Relaxed structures: Fm-3m MgS(100) on Fd-3m C(100)

1 cell of MgS(100) on 2 of C(100), with [01-1] along [001]; the film is strained by −2.8% and −2.8% in the plane and +2.0% along its normal. The learned potential PET-MAD placed the film on the substrate, for up to three pairs of terminations. DFT then relaxed up to 6 Å on each side of the interface, with the rest of the substrate held and the rest of the film rigid, and the same atoms of each slab alone.

The interface (32 C, 4 H, 7 Mg and 7 S atoms), relaxed in r2SCAN+rVV10:
50
Lattice="2.5165 2.5165 0 -2.5165 2.5165 0 0 0 46.08" pbc="T T F"
H -0.246 1.26 6.916
H -0.246 3.776 6.916
H 1.155 1.256 7.681
H 1.155 3.772 7.681
C 0.148 1.259 7.933
C 0.149 3.776 7.933
C -0.005 2.517 8.768
C 2.511 2.517 8.768
C -1.26 2.517 9.667
C 1.256 2.517 9.667
C -1.258 1.258 10.55
C -1.258 3.774 10.55
C 0 1.258 11.438
C 0 3.774 11.438
C 0 0 12.324
C 0 2.516 12.324
C -1.258 2.517 13.213
C 1.258 2.517 13.213
C -1.258 1.258 14.103
C 1.258 1.258 14.103
C 0 1.258 14.993
C 0 3.775 14.993
C 0 0 15.883
C 0 2.516 15.883
C -1.258 2.517 16.772
C 1.258 2.517 16.772
C -1.252 3.774 17.664
C 1.253 3.775 17.66
C -0.003 1.258 18.53
C 0.005 3.775 18.572
C 0.006 0.064 19.444
C 0.006 2.453 19.444
C -1.255 2.505 20.358
C 1.262 2.528 20.358
C -0.779 3.775 21.131
C 0.868 3.774 21.162
S 1.22 1.259 23.03
Mg -1.234 1.259 23.207
S -1.132 1.259 25.793
Mg -1.128 3.775 25.771
Mg -1.136 1.258 28.426
S -1.136 3.775 28.426
S -1.136 1.258 31.067
Mg -1.136 3.775 31.067
Mg -1.136 1.258 33.708
S -1.136 3.775 33.708
S -1.136 1.256 36.315
Mg -1.137 3.773 36.406
Mg -1.137 1.256 38.855
S -1.136 3.772 39.055

The strained slab of Fm-3m MgS(100) alone (7 Mg and 7 S atoms), relaxed in r2SCAN+rVV10:
14
Lattice="2.5165 2.5165 0 -2.5165 2.5165 0 0 0 30.24" pbc="T T F"
S -1.117 3.769 7.121
Mg -1.117 1.253 7.322
Mg -1.117 3.77 9.788
S -1.117 1.253 9.857
Mg -1.117 1.254 12.479
S -1.117 3.771 12.479
S -1.117 1.254 15.12
Mg -1.117 3.771 15.12
Mg -1.117 1.254 17.761
S -1.117 3.771 17.761
S -1.117 1.252 20.367
Mg -1.117 3.769 20.459
Mg -1.118 1.252 22.908
S -1.116 3.767 23.108
